Relaxed structures: amorphous SiO2/HfO2 with an oxide layer of 50% Sc and 50% Yb

Each slab has the added oxide between SiO2 below and HfO2 above. Learned potentials melted, quenched and relaxed it. DFT then relaxed only its middle, for up to 12 steps.

A slab (Hf24O108Sc4Si24Yb4), relaxed in r2SCAN:
164
Lattice="10.5 0 0 0 10.5 0 0 0 29" pbc="T T F"
O 6.974 1.133 5.253
O 4.211 0.313 5.434
O 9.504 0.503 5.443
O 8.792 3.213 5.443
O 1.548 0.157 5.478
Si 8.408 1.641 5.842
O 10.424 8.464 5.971
Si 5.689 0.572 6.104
Si 2.854 0.858 6.15
O 9.564 5.928 6.091
Si 0.152 10.073 6.137
O 3.076 2.492 6.225
Si 8.686 4.574 6.388
O 7.142 5.053 6.37
O 6.045 9.573 6.598
Si 9.586 7.378 6.868
O 4.683 4.481 6.987
O 8.088 7.968 6.968
O 5.433 1.809 7.141
Si 4.251 2.934 7.286
Si 5.97 5.375 7.434
O 8.391 1.663 7.477
O 5.741 6.997 7.513
Si 6.633 8.383 7.511
O 2.651 0.529 7.76
O 0.504 2.255 7.815
O 0.215 10.229 7.772
O 9.149 4.119 7.882
Si 9.465 2.589 8.279
Si 1.196 0.878 8.394
O 10.138 7.206 8.402
O 3.826 2.789 8.826
O 6.43 4.784 8.87
O 6.766 9.087 8.953
O 4.965 0.334 9.65
O 4.403 6.204 9.739
O 9.057 2.388 9.832
Si 4.744 1.913 9.866
O 6.27 2.49 9.941
O 1.831 6.95 9.862
Si 0.244 7.374 9.879
O 1.22 0.715 10.003
Si 5.797 5.45 10.223
Si 6.262 9.988 10.185
O 0.049 8.899 10.361
Si 7.68 2.044 10.621
Si 3.022 6.198 10.603
O 7.5 0.426 10.702
O 2.688 4.602 10.82
O 10.006 6.356 10.894
O 6.679 6.519 11.004
Si 1.003 10.001 11.114
O 3.899 2.189 11.237
O 5.266 4.405 11.426
O 2.32 9.24 11.634
O 5.768 9.337 11.6
Si 3.74 3.733 11.677
O 7.752 2.743 12.07
O 3.524 6.751 12.095
Sc 5.5 7.394 12.297
Si 10.1 5.947 12.457
O 0.36 10.478 12.545
O 8.937 4.894 12.798
O 1.035 5.378 12.878
Si 8.688 3.376 13.293
O 3.609 3.975 13.266
O 9.915 7.289 13.355
Hf 5.754 10.494 13.484
O 5.343 1.925 13.678
O 9.934 2.498 13.685
Yb 1.923 9.287 13.683
Sc 5.736 3.903 13.779
Sc 2.656 5.779 13.758
O 3.699 10.376 13.935
O 5.936 6.055 13.995
O 5.874 8.51 13.987
O 7.559 0.452 14.085
Yb 9.584 0.519 14.267
O 7.588 3.471 14.524
O 2.305 7.508 14.846
Si 9.634 7.685 14.914
Si 6.431 7.308 14.975
O 10.378 9.126 14.999
O 8.025 7.552 15.076
Sc 3.877 1.398 15.253
O 5.01 3.449 15.686
O 2.829 5.173 15.735
O 5.527 0.351 15.825
Yb 7.097 1.878 15.921
O 10.248 6.674 16.066
O 9.045 1.128 16.319
O 5.66 7.485 16.335
O 2.807 0.046 16.546
O 2.74 2.679 16.513
Si 3.686 4.005 16.463
Hf 1.848 6.769 16.684
Yb 4.581 9.176 16.877
O 3.444 7.404 17.736
O 7.652 2.7 17.949
O 4.122 4.609 17.885
Hf 2.141 1.258 18.035
O 7.947 7.407 17.984
O 0.767 8.015 17.953
O 0.573 2.645 18.113
O 0.998 5.435 18.055
Hf 9.721 6.659 18.234
Hf 9.313 1.33 18.289
O 4.182 1.647 18.432
O 0.477 0.154 18.623
O 5.671 9.624 18.707
O 8.263 10.329 19
O 9.302 4.987 19.345
Hf 4.067 6.471 19.396
Hf 7.482 8.61 19.424
O 2.8 10.189 19.416
Hf 0.865 4.012 19.507
Hf 4.277 3.442 19.568
Hf 7.677 3.794 19.595
Hf 1.069 9.007 19.607
O 5.863 4.716 19.701
Hf 4.63 0.3 19.827
O 2.809 4.928 19.933
O 2.372 2.431 20.005
O 9.589 7.839 19.974
O 9.305 2.467 20.08
O 5.795 7.45 20.081
O 2.501 7.594 20.133
O 5.837 2.067 20.168
O 0.698 3.637 21.699
O 4.19 3.638 21.696
O 7.702 3.635 21.699
O 0.697 8.886 21.692
O 4.194 8.885 21.691
O 7.702 8.885 21.693
O 0.695 1.109 21.893
O 4.192 1.109 21.891
O 7.698 1.108 21.888
O 0.693 6.356 21.892
O 4.196 6.357 21.891
O 7.694 6.356 21.887
Hf 2.444 2.224 22.182
Hf 5.945 2.222 22.175
Hf 9.447 2.226 22.18
Hf 2.444 7.471 22.173
Hf 5.946 7.472 22.176
Hf 9.445 7.474 22.174
Hf 0.694 4.887 23.285
Hf 4.193 4.886 23.283
Hf 7.695 4.888 23.282
Hf 0.694 10.134 23.279
Hf 4.194 10.133 23.278
Hf 7.697 10.137 23.278
O 5.942 3.591 23.646
O 2.447 8.837 23.648
O 5.946 8.84 23.646
O 9.448 8.84 23.649
O 2.444 0.779 23.708
O 5.946 0.781 23.7
O 9.444 0.783 23.707
O 2.446 3.59 23.659
O 9.45 3.591 23.657
O 2.443 6.033 23.706
O 5.946 6.034 23.709
O 9.441 6.035 23.705

A slab (Hf24O108Sc4Si24Yb4), relaxed in r2SCAN:
164
Lattice="10.5 0 0 0 10.5 0 0 0 29" pbc="T T F"
O 3.003 5.303 5.274
O 2.218 7.992 5.308
O 0.328 6.162 5.507
O 0.389 10.054 5.544
O 3.007 0.001 5.837
O 3.948 2.685 5.828
Si 1.937 6.441 5.812
O 8.006 0.011 5.965
O 9.13 8.247 6.033
Si 4.059 4.326 6.12
O 5.602 4.932 6.054
Si 1.809 9.397 6.07
O 8.254 5.712 6.272
Si 9.46 9.825 6.328
Si 9.542 6.713 6.385
Si 3.913 1.186 6.547
O 5.473 0.71 6.703
Si 6.841 5.403 7.052
Si 6.946 0.243 7.209
O 2.064 6.485 7.437
O 3.537 4.511 7.601
O 1.465 8.93 7.632
O 9.767 10.467 7.818
O 6.519 6.773 7.875
O 10.076 6.903 7.912
O 3.166 1.264 7.992
O 7.048 4.171 8.107
O 6.835 9.361 8.079
O 7.665 1.368 8.16
Si 1.074 7.456 8.273
Si 9.141 1.09 8.834
Si 6.793 7.977 8.934
O 1.207 4.518 9.02
Si 2.843 4.733 9.032
O 10.055 2.446 9.07
O 5.343 2.257 9.155
Si 4.111 1.214 9.332
Si 6.448 3.43 9.456
O 4.649 10.201 9.454
O 8.2 8.085 9.742
O 3.341 6.073 9.788
O 1.206 7.408 9.846
Si 0.2 3.641 9.937
O 3.306 3.604 10.11
O 5.652 7.978 10.094
O 8.964 0.244 10.187
O 7.666 2.849 10.386
O 5.756 4.544 10.457
Si 4.647 9.115 10.636
O 3.193 1.228 10.709
O 9.569 4.5 10.716
Si 2.49 7.038 10.767
Si 8.768 9.24 10.775
O 3.254 8.432 11.013
Si 2.661 2.653 11.242
O 1.084 3.027 11.192
O 10.091 8.733 11.454
Si 8.469 3.634 11.591
O 7.648 9.436 11.927
O 5.089 9.854 12.046
Si 5.795 4.179 12.074
O 5.534 2.565 12.162
O 1.984 6.407 12.159
O 7.382 4.496 12.438
O 9.252 2.647 12.58
O 3.002 2.817 12.811
Si 6.432 9.42 12.934
Yb 0.168 7.58 12.979
O 4.833 4.877 13.169
Hf 4.633 1.376 13.432
Yb 1.753 4.562 13.439
O 10.42 5.592 13.518
O 6.409 0.291 13.847
O 0.352 1.006 13.775
O 6.314 8.123 13.809
O 2.992 0.415 14.07
Si 9.857 2.274 14.053
O 1.055 8.991 14.234
Si 1.48 0.055 14.448
O 0.278 3.453 14.692
O 9.255 7.71 14.864
O 8.593 1.996 15.011
O 5.315 2.308 15.072
Sc 4.659 4.397 15.108
O 2.652 4.783 15.433
Sc 10.016 5.392 15.417
Yb 7.126 7.36 15.549
Hf 7.041 0.933 15.67
O 5.494 5.95 15.901
O 1.192 -0.001 16.062
O 8.196 5.514 16.137
O 1.046 6.874 16.128
Hf 10.461 8.643 16.107
O 8.659 10.135 16.395
O 5.896 10.046 16.509
Hf 2.079 5.519 17.271
O 10.454 4.857 17.556
O 7.149 1.664 17.727
O 3.266 1.913 17.719
O 9.646 7.474 17.672
O 3.359 6.992 17.807
O 6.937 7.274 17.767
Sc 1.636 0.761 17.876
O 10.38 1.962 17.863
O 3.909 4.439 17.86
Sc 5.218 5.956 17.882
Yb 4.862 0.483 18.026
Hf 8.516 5.708 18.096
Hf 8.963 0.544 18.157
O 0.181 9.807 18.276
O 6.67 4.639 18.411
O 2.984 9.857 18.41
O 1.775 4.443 19.176
Hf 3.326 3.114 19.277
Hf 0.069 3.346 19.279
Hf 7.082 2.97 19.362
Hf 3.44 8.234 19.357
Hf 6.832 8.344 19.442
Hf 10.186 8.263 19.403
O 8.429 9.545 19.417
O 8.796 4.22 19.486
O 5.268 9.503 19.459
O 5.174 2.127 19.737
O 1.652 1.906 19.84
O 5.153 6.979 19.838
O 1.552 7.461 19.797
O 8.66 1.74 19.881
O 8.578 6.969 19.889
O 3.384 3.013 21.502
O 6.881 3.013 21.498
O 10.382 3.015 21.499
O 3.384 8.261 21.486
O 6.888 8.264 21.485
O 10.391 8.261 21.483
O 3.385 0.486 21.69
O 6.884 0.487 21.693
O 10.387 0.487 21.687
O 3.387 5.731 21.685
O 6.886 5.734 21.677
O 10.386 5.733 21.683
Hf 1.636 1.602 21.981
Hf 5.135 1.603 21.985
Hf 8.636 1.603 21.982
Hf 1.637 6.848 21.965
Hf 5.136 6.85 21.964
Hf 8.636 6.851 21.963
Hf 3.386 4.266 23.084
Hf 6.885 4.269 23.079
Hf 10.384 4.267 23.081
Hf 3.385 9.509 23.073
Hf 6.886 9.511 23.075
Hf 10.388 9.51 23.071
O 1.635 8.212 23.441
O 5.139 8.218 23.437
O 8.638 8.219 23.437
O 1.636 0.155 23.503
O 5.132 0.158 23.508
O 8.639 0.159 23.503
O 1.631 2.968 23.456
O 5.137 2.971 23.459
O 8.633 2.973 23.455
O 1.636 5.411 23.499
O 5.137 5.415 23.499
O 8.633 5.417 23.497

A slab (Hf24O108Sc4Si24Yb4), relaxed in r2SCAN:
164
Lattice="10.5 0 0 0 10.5 0 0 0 29" pbc="T T F"
O 2.867 2.865 5.424
O 5.545 3.432 5.39
O 0.218 3.483 5.386
O 0.972 0.906 5.522
O 7.656 1.917 5.459
O 0.403 8.743 5.579
O 8.999 10.304 5.579
O 10.279 6.094 5.696
O 8.203 4.44 5.795
Si 1.363 2.436 5.912
Si 7.058 3.302 6.007
Si 9.795 4.607 6.146
O 2.228 7.192 6.109
Si 0.024 10.211 6.1
Si 7.805 0.562 6.324
Si 4.264 2.882 6.27
Si 0.621 7.326 6.319
O 6.435 10.212 6.32
O 4.045 9.175 6.569
O 4.459 1.349 6.798
Si 3.308 7.849 7.117
Si 5.028 10.358 7.102
O 4.31 6.599 7.407
O 1.403 2.57 7.534
O 4.238 3.925 7.527
O 6.815 3.069 7.578
O 0.079 10.281 7.738
O 10.083 4.404 7.757
O 8.265 0.832 7.869
O 2.075 5.135 7.939
O 0.199 7.421 7.904
Si 3.682 5.298 8.161
Si 1.043 3.939 8.334
O 2.537 8.238 8.506
O 5.268 10.115 8.681
Si 9.358 0.05 8.79
O 8.501 9.141 9.019
Si 7.027 3.099 9.2
Si 1.107 7.775 9.179
O 6.555 4.573 9.663
O 4.231 5.601 9.689
O 6.187 1.843 9.817
O 6.505 7.267 9.786
O 8.511 3.007 9.871
O 1.259 3.688 9.892
Si 5.611 0.345 10.066
O 9.71 0.781 10.155
Si 5.774 5.854 10.23
O 0.607 6.502 10.173
Si 7.522 8.512 10.154
O 0.528 8.808 10.357
O 4.162 0.476 10.755
O 6.648 9.766 10.769
Si 9.131 2.038 11.034
Si 10.242 7.543 11.146
O 8.638 7.857 11.189
Si 1.357 3.382 11.467
O 2.665 2.481 11.776
O 10.438 2.675 11.802
O 5.79 5.821 11.857
Si 3.442 1.069 12.069
O 8.133 1.686 12.218
O 1.476 4.724 12.398
O 10.448 6.96 12.648
O 2.42 0.036 12.719
O 4.732 1.32 13.051
Si 0.699 5.726 13.415
Si 6.244 5.872 13.401
O 9.763 10.045 13.581
O 7.657 6.627 13.695
O 6.344 9.615 13.986
Sc 1.071 0.028 14.101
O 6.592 4.414 14.088
Si 5.483 0.484 14.215
Yb 8.713 1.452 14.198
O 5.022 6.508 14.288
O 10.257 4.797 14.382
O 1.718 6.524 14.388
Yb 8.363 8.636 14.405
O 0.412 1.864 14.616
O 6.491 1.627 14.853
Sc 8.487 5.487 15.29
Sc 3.392 5.707 15.311
O 4.343 10.482 15.257
O 3.982 3.746 15.411
Hf 5.857 3.361 15.613
O 9.74 7.275 15.599
Yb 5.176 8.366 15.552
O 8.799 3.321 15.773
O 8.437 10.47 15.777
Hf 0.36 3.259 15.924
O 1.624 9.642 15.875
O 3.225 7.494 16.087
Hf 1.231 7.729 16.134
O 7.176 7.718 16.098
O 1.719 4.72 16.484
O 6.902 4.616 16.817
Yb 3.299 0.254 17.097
O 1.925 2.103 17.155
O 4.665 2.194 17.357
O 4.316 5.358 17.428
O 9.448 5.382 17.519
O 9.992 9.077 17.541
O 4.713 9.166 17.481
Hf 8.706 0.256 17.65
O 9.949 2.134 17.587
Hf 3.181 3.715 17.617
Sc 8.42 7.594 17.634
O 7.356 1.753 18.028
Hf 8.326 3.618 17.962
O 1.33 7.248 18.162
O 7.5 9.431 18.445
O 6.852 6.99 18.773
O 1.842 0.08 18.866
O 1.642 3.857 19.044
Hf 0.339 5.512 19.008
Hf 5.559 5.532 18.993
Hf 0.815 1.889 19.055
Hf 5.683 2.104 19.111
Hf 5.694 8.797 19.089
Hf 0.61 8.973 19.134
O 6.84 3.888 19.293
O 4.811 0.29 19.533
O 9.862 0.306 19.528
O 4.312 3.666 19.5
O 9.651 3.811 19.565
O 4.473 7.207 19.627
O 9.769 7.252 19.59
O 0.41 2.002 21.187
O 5.659 2.001 21.185
O 0.412 5.503 21.188
O 5.662 5.503 21.187
O 0.411 9.001 21.186
O 5.662 9.001 21.187
O 3.132 2 21.381
O 8.383 1.999 21.38
O 3.132 5.498 21.382
O 8.384 5.498 21.382
O 3.133 8.997 21.382
O 8.383 8.999 21.382
Hf 4.246 0.249 21.669
Hf 9.497 0.249 21.669
Hf 4.247 3.748 21.67
Hf 9.498 3.748 21.67
Hf 4.248 7.248 21.671
Hf 9.497 7.25 21.671
Hf 1.661 1.997 22.77
Hf 6.91 1.997 22.77
Hf 1.661 5.497 22.773
Hf 6.911 5.497 22.772
Hf 1.661 8.996 22.772
Hf 6.911 8.997 22.77
O 0.365 0.251 23.144
O 5.614 0.252 23.143
O 0.365 3.751 23.144
O 5.615 3.751 23.142
O 0.364 7.253 23.146
O 5.614 7.251 23.146
O 2.806 0.247 23.193
O 8.056 0.247 23.193
O 2.807 3.747 23.196
O 8.057 3.747 23.195
O 2.806 7.245 23.195
O 8.056 7.247 23.194

A slab (Hf24O108Sc4Si24Yb4), relaxed in r2SCAN:
164
Lattice="10.5 0 0 0 10.5 0 0 0 29" pbc="T T F"
O 1.528 5.65 5.341
O 10.086 7.745 5.44
O 2.357 2.89 5.543
O 7.409 8.107 5.529
O 4.692 8.739 5.482
O 2.846 0.21 5.59
O 0.362 1.265 5.616
O 3.949 4.829 5.966
Si 0.961 7.053 6.022
O 2.122 8.178 5.961
O 8.904 10.155 6.01
Si 1.901 1.433 6.104
Si 2.369 4.428 6.096
O 8.444 2.309 6.242
Si 8.849 8.543 6.162
Si 3.306 9.261 6.188
O 6.804 4.389 6.255
Si 5.981 8.136 6.292
Si 9.491 1.085 6.462
Si 5.364 5.053 6.736
O 5.612 6.641 6.776
Si 8.04 3.655 7.065
O 9.398 4.539 7.317
O 0.579 6.617 7.54
O 1.598 4.3 7.552
O 6.166 9.104 7.6
O 1.927 1.31 7.737
O 8.875 8.168 7.736
O 3.611 9.394 7.788
O 9.86 1.13 8.049
Si 0.256 5.11 8.055
O 5.057 4.369 8.167
O 7.438 3.297 8.542
Si 4.966 9.235 8.679
Si 0.757 1.27 8.854
Si 5.986 3.65 9.25
Si 8.949 8.404 9.373
O 0.138 5.142 9.637
O 4.82 7.912 9.573
O 5.227 10.425 9.687
O 5.026 2.442 9.781
O 1.102 10.458 9.752
O 0.816 2.463 9.89
O 10.47 8.164 9.919
O 7.932 7.297 10.01
O 8.532 9.819 10.136
O 6.096 4.581 10.547
Si 5.609 1.179 10.562
O 7.203 1.475 10.609
Si 1.098 9.11 10.641
O 2.557 8.434 10.764
Si 4.056 7.818 11.018
Si 10.415 5.174 11.238
Si 8.306 0.483 11.257
O 3.997 6.201 11.278
Si 0.492 2.252 11.464
O 8.813 5.328 11.489
Si 7.928 6.651 11.503
O 9.678 1.268 11.647
Si 5.23 5.263 11.743
O 0.195 3.74 11.886
O 0.717 6.308 12.02
O 5.063 0.97 12.111
O 6.471 6.282 12.179
O 4.904 8.537 12.172
O 0.626 9.46 12.181
O 1.717 1.663 12.378
O 7.5 0.047 12.642
O 8.412 7.725 12.622
O 4.704 4.274 12.884
Yb 10.454 7.629 13.35
Si 6.078 0.486 13.383
Sc 6.32 7.922 13.54
Yb 3.74 2.574 13.611
Hf 1.232 0.23 13.828
O 5.743 1.787 14.302
O 0.599 3.689 14.31
O 8.446 2.326 14.361
O 5.845 9.768 14.431
O 5.184 6.79 14.622
O 1.253 8.923 14.609
O 2.837 0.921 14.738
Si 9.88 2.79 14.896
O 10.178 6.391 15.094
O 0.213 1.339 15.155
O 3.053 3.662 15.393
O 7.591 8.049 15.401
Hf 4.365 5.394 15.643
Sc 7.055 2.355 15.795
Hf 1.055 4.854 15.86
O 2.469 6.318 15.898
O 9.497 3.821 16.118
O 5.856 3.951 16.052
Sc 1.905 8.392 16.435
Hf 9.003 7.163 16.5
Hf 6.152 9.137 16.482
Hf 2.232 1.712 16.573
O 4.138 9.162 16.839
O 6.762 0.476 17.029
O 10.321 8.528 17.011
O 1.14 3.195 17.333
O 1.61 10.442 17.252
O 4.865 6.125 17.379
O 0.189 5.747 17.58
O 7.978 5.787 17.728
O 3.704 1.427 17.906
O 7.884 2.706 17.873
O 7.217 8.326 17.991
Yb 6.231 4.396 18.098
Yb 9.659 3.903 18.193
O 1.917 8.062 18.591
Hf 3.679 9.758 18.749
O 4.064 4.144 18.758
Sc 0.254 9.752 18.771
Hf 7.263 1.089 18.991
Hf 4.029 6.321 19.224
Hf 0.572 6.689 19.319
O 4.614 8.167 19.296
Hf 7.75 7.006 19.379
O 9.08 0.328 19.491
O 6.075 2.719 19.513
O 9.527 8.013 19.458
O 5.44 0.241 19.642
Hf 4.19 2.404 19.559
O 9.304 5.415 19.826
O 2.181 5.6 19.835
O 5.944 5.756 19.796
O 2.134 10.467 19.825
O 0.463 1.46 21.425
O 3.964 1.458 21.427
O 7.466 1.461 21.426
O 0.466 6.708 21.424
O 3.965 6.708 21.422
O 7.465 6.711 21.424
O 0.469 4.182 21.62
O 3.967 4.182 21.621
O 7.467 4.183 21.62
O 0.471 9.433 21.622
O 3.967 9.432 21.622
O 7.467 9.434 21.621
Hf 2.22 0.047 21.912
Hf 5.717 0.047 21.911
Hf 9.219 0.047 21.909
Hf 2.218 5.297 21.908
Hf 5.717 5.297 21.908
Hf 9.218 5.297 21.907
Hf 0.468 2.71 23.009
Hf 3.967 2.712 23.011
Hf 7.468 2.712 23.009
Hf 0.469 7.96 23.008
Hf 3.967 7.959 23.009
Hf 7.466 7.961 23.008
O 2.215 1.419 23.381
O 5.717 1.419 23.381
O 9.218 1.415 23.381
O 2.218 3.86 23.438
O 5.718 3.859 23.435
O 9.218 3.856 23.432
O 2.219 6.668 23.378
O 5.716 6.667 23.379
O 9.216 6.665 23.379
O 2.218 9.109 23.44
O 5.717 9.108 23.437
O 9.218 9.105 23.432

A slab (Hf24O108Sc4Si24Yb4), relaxed in r2SCAN:
164
Lattice="10.5 0 0 0 10.5 0 0 0 29" pbc="T T F"
O 2.196 9.582 5.289
O 3.457 1.497 5.428
O 4.907 9.695 5.447
O 2.229 6.995 5.574
O 3.56 4.339 5.671
O 10.252 8.343 5.804
Si 3.481 10.419 5.859
Si 1.383 8.343 6.008
O 7.583 8.795 6.059
Si 2.72 5.62 6.338
Si 3.714 2.834 6.358
Si 6.082 9.27 6.524
O 9.355 0.16 6.644
O 10.402 2.577 6.569
O 1.267 4.969 6.659
Si 9.071 9.065 6.715
O 5.261 2.635 6.878
O 6.335 0.138 7.339
Si 0.986 3.529 7.333
Si 9.438 1.567 7.425
O 5.471 8.047 7.388
O 2.467 2.821 7.455
O 3.37 10.364 7.5
O 7.912 2.169 7.578
O 3.667 6.087 7.584
O 1.453 8.596 7.614
Si 6.341 1.71 7.695
O 9.073 8.654 8.304
Si 4.519 7.212 8.397
Si 2.511 9.425 8.518
O 0.241 3.894 8.706
O 10.253 1.353 8.819
O 9.43 6.233 9.044
O 3.45 8.221 9.108
O 5.936 1.735 9.241
Si 9.082 7.722 9.597
O 1.667 10.209 9.649
Si 10.118 4.952 9.722
O 5.143 6.455 9.659
Si 0.557 0.804 10.126
O 7.55 7.791 10.163
Si 5.657 0.931 10.587
O 8.989 4.213 10.58
O 5.855 9.817 10.625
O 0.84 5.431 10.748
O 10.132 8.139 10.716
O 4.13 1.326 10.923
O 1.511 1.881 10.932
O 9.92 0.393 11.219
O 3.095 3.865 11.258
Si 6.767 8.627 11.29
O 6.758 1.521 11.61
Si 2.971 2.225 11.558
O 6.616 4.755 11.648
Yb 4.912 5.861 11.595
Si 1.89 4.84 11.848
Si 8.18 4.77 11.888
O 7.918 9.296 12.241
O 5.959 7.655 12.333
O 2.624 6.173 12.448
O 8.954 6.056 12.492
Yb 0.18 7.297 12.521
Si 9.259 10.181 12.522
O 8.474 3.345 12.798
Si 7.441 2.065 12.919
O 1.132 4.124 13.064
O 3.219 2.015 13.157
O 10.275 9.282 13.377
O 8.55 0.943 13.451
O 4.53 4.694 13.863
O 6.319 2.561 13.957
O 0.898 1.483 14.097
Yb 10.076 3.132 14.219
O 7.041 5.203 14.279
Sc 7.03 7.627 14.278
Si 2.385 1.999 14.533
Si 5.882 4.077 14.485
O 0.717 6.47 14.507
Yb 2.693 5.476 14.712
O 6.845 9.398 15.005
O 2.355 3.387 15.423
O 8.735 7.059 15.538
O 9.546 4.647 15.596
Si 10.117 6.177 15.631
Sc 0.558 0.236 15.747
O 2.662 0.964 15.769
O 9.491 1.775 15.887
O 6.058 6.972 15.929
Sc 7.978 0.099 15.981
O 5.99 3.832 16.113
Sc 7.48 5.404 16.245
O 2.964 6.917 16.187
O 9.629 9.51 16.291
O 0.148 6.479 17.143
O 0.791 1.149 17.541
Hf 2.634 2.323 17.485
O 4.511 1.432 17.603
O 7.536 1.452 17.574
Hf 5.986 8.067 17.567
O 4.305 9.25 17.615
O 7.644 9.323 17.707
Hf 9.583 2.52 17.828
O 0.815 3.654 17.789
O 4.028 3.847 17.824
O 7.973 4.003 17.78
Hf 2.792 7.859 17.847
O 1.002 8.923 17.836
Hf 9.478 8.077 17.863
Hf 5.948 2.795 17.977
O 7.578 6.731 18.055
O 4.739 6.836 18.523
O 2.325 6.353 19.076
Hf 4.345 0.077 19.221
O 2.573 1.183 19.216
Hf 0.757 5.108 19.21
Hf 0.89 10.428 19.231
Hf 7.667 0.151 19.289
O 9.509 1.159 19.284
Hf 4.043 5.147 19.308
Hf 8.049 5.265 19.364
O 9.684 6.439 19.424
O 6.026 1.354 19.587
O 6.021 4.217 19.585
O 9.522 9.165 19.607
O 9.548 3.873 19.734
O 2.639 9.211 19.735
O 6.035 9.227 19.681
O 2.438 3.965 19.84
O 0.783 5.098 21.374
O 4.282 5.096 21.376
O 7.784 5.098 21.375
O 0.783 10.346 21.356
O 4.279 10.345 21.356
O 7.781 10.345 21.358
O 0.784 2.575 21.565
O 4.287 2.572 21.565
O 7.786 2.574 21.566
O 0.783 7.819 21.557
O 4.284 7.82 21.559
O 7.784 7.819 21.558
Hf 2.534 8.937 21.841
Hf 6.034 8.936 21.841
Hf 9.534 8.935 21.841
Hf 2.536 3.688 21.861
Hf 6.035 3.688 21.861
Hf 9.534 3.69 21.861
Hf 0.785 1.1 22.944
Hf 4.285 1.098 22.944
Hf 7.786 1.1 22.945
Hf 0.783 6.356 22.954
Hf 4.283 6.357 22.955
Hf 7.783 6.356 22.955
O 2.532 5.064 23.329
O 6.034 5.064 23.329
O 9.532 5.064 23.33
O 2.535 10.311 23.309
O 6.032 10.311 23.308
O 9.537 10.309 23.309
O 2.535 2.25 23.38
O 6.037 2.249 23.383
O 9.535 2.248 23.383
O 2.533 7.506 23.374
O 6.034 7.506 23.376
O 9.533 7.505 23.376

A slab (Hf24O108Sc4Si24Yb4), relaxed in r2SCAN:
164
Lattice="10.5 0 0 0 10.5 0 0 0 29" pbc="T T F"
O 2.8 1.732 5.234
O 3.78 4.45 5.327
O 2.109 9.531 5.466
O 5.702 6.305 5.582
O 2.849 6.98 5.659
Si 3.501 2.99 6.016
Si 4.111 5.93 5.978
O 8.087 7.658 6.052
Si 2.239 0.499 6.165
Si 1.842 8.138 6.308
O 0.204 7.961 6.364
O 4.866 2.257 6.506
O 8.111 5.045 6.455
Si 7.133 6.383 6.454
O 0.777 1.049 6.591
O 9.102 10.183 6.57
Si 9.228 8.556 6.822
O 8.94 2.442 6.879
Si 9.775 1.052 7.179
O 2.535 3.349 7.281
O 3.264 0.193 7.446
Si 8.142 3.76 7.48
O 4.159 5.885 7.602
O 6.579 3.515 7.758
O 2.259 8.384 7.877
Si 5.511 2.351 7.981
O 6.653 6.576 7.996
O 4.837 8.443 8.01
Si 3.508 9.333 8.34
Si 5.133 6.892 8.445
O 8.918 8.432 8.412
O 6.283 1.079 8.626
O 9.939 0.973 8.799
Si 2.794 3.078 8.85
O 1.837 1.808 9.038
O 4.367 2.756 9.049
O 8.663 4.085 8.991
Si 0.561 1.329 9.868
O 3.449 9.873 9.858
O 4.896 6.629 10
Si 8.416 8.611 9.966
Si 6.918 0.947 10.156
O 2.551 3.995 10.202
O 7.686 10.054 10.168
O 7.315 7.499 10.337
Si 9.003 3.339 10.388
O 7.833 2.223 10.502
O 10.435 2.591 10.647
O 1.013 0.055 10.744
Si 2.612 0.05 11.113
Si 5.996 7.027 11.136
O 9.547 8.487 11.126
O 2.881 1.644 11.411
O 5.883 1.032 11.476
O 9.082 4.452 11.511
Si 3.007 3.246 11.62
O 4.596 3.401 11.981
O 5.405 8.171 12.088
O 6.24 5.827 12.158
O 3.041 9.765 12.404
Si 5.606 2.284 12.579
Si 9.762 7.95 12.664
O 2.124 3.859 12.837
Yb 0.273 5.171 12.837
O 0.856 7.502 12.807
O 9.03 6.538 12.926
Sc 7.74 4.864 13.026
Sc 4.911 9.752 13.095
O 6.834 2.954 13.34
O 4.748 1.328 13.662
O 9.306 8.981 13.831
O 9.578 4.025 14.124
O 3.646 6.005 14.199
Yb 5.593 6.964 14.168
Hf 2.226 7.367 14.347
O 6.682 8.959 14.332
O 3.897 8.681 14.463
O 6.864 5.418 14.729
O 1.17 5.689 14.756
Yb 2.667 4.221 14.993
Si 8.155 8.997 15.037
Si 4.223 1.71 15.2
O 2.614 1.783 15.39
O 4.723 3.247 15.391
Si 9.747 3.712 15.701
Yb 6.834 3.687 15.793
O 8.425 10.312 15.933
O 8.73 2.435 15.957
O 8.353 7.697 16.042
O 4.921 0.606 16.136
O 0.743 3.294 16.223
O 5.196 7.338 16.276
O 2.16 7.88 16.272
Sc 3.986 8.95 16.409
O 8.917 4.819 16.546
Hf 1.663 1.73 17.332
Hf 8.407 1.086 17.415
O 6.691 2.37 17.63
O 6.63 5.007 17.64
O 3.302 5.228 17.619
Hf 8.44 6.546 17.616
O 10.441 0.592 17.745
O 3.054 10.488 17.704
O 3.467 2.499 17.84
O 6.713 10.387 17.918
Hf 5.073 6.352 17.957
Sc 1.776 6.72 17.992
O 10.4 6.019 18.09
Hf 5.07 1.249 18.195
O 3.818 7.879 18.449
O 6.673 7.4 18.638
O 8.947 8.355 18.734
O 8.805 2.93 18.935
O 1.304 3.029 18.867
O 1.321 8.334 19.119
Hf 6.958 3.805 19.263
Hf 3.299 3.975 19.276
Hf 10.287 4.348 19.285
Hf 10.361 9.705 19.287
Hf 7.129 9.168 19.35
Hf 3.035 9.432 19.394
O 5.163 2.778 19.591
O 8.44 5.349 19.732
O 8.565 0.164 19.766
O 4.935 5.339 19.78
O 1.686 5.358 19.807
O 4.951 10.394 19.756
O 1.549 0.274 19.867
O 3.295 4.195 21.416
O 6.795 4.194 21.419
O 10.295 4.196 21.42
O 3.296 9.443 21.417
O 6.795 9.444 21.418
O 10.294 9.445 21.416
O 3.295 1.471 21.613
O 6.796 1.471 21.615
O 10.295 1.472 21.614
O 3.295 6.721 21.615
O 6.797 6.721 21.614
O 10.296 6.723 21.611
Hf 1.544 0.359 21.899
Hf 5.045 0.358 21.901
Hf 8.544 0.36 21.901
Hf 1.545 5.609 21.902
Hf 5.045 5.609 21.902
Hf 8.546 5.608 21.902
Hf 3.295 2.944 23
Hf 6.795 2.946 23.002
Hf 10.296 2.945 23.002
Hf 3.296 8.195 23.002
Hf 6.797 8.194 23.001
Hf 10.296 8.194 23
O 1.544 1.798 23.425
O 5.045 1.798 23.426
O 8.546 1.8 23.427
O 1.548 4.239 23.374
O 5.041 4.239 23.375
O 8.542 4.241 23.376
O 1.544 7.048 23.427
O 5.046 7.048 23.426
O 8.548 7.048 23.427
O 1.543 9.489 23.372
O 5.045 9.489 23.375
O 8.544 9.489 23.374
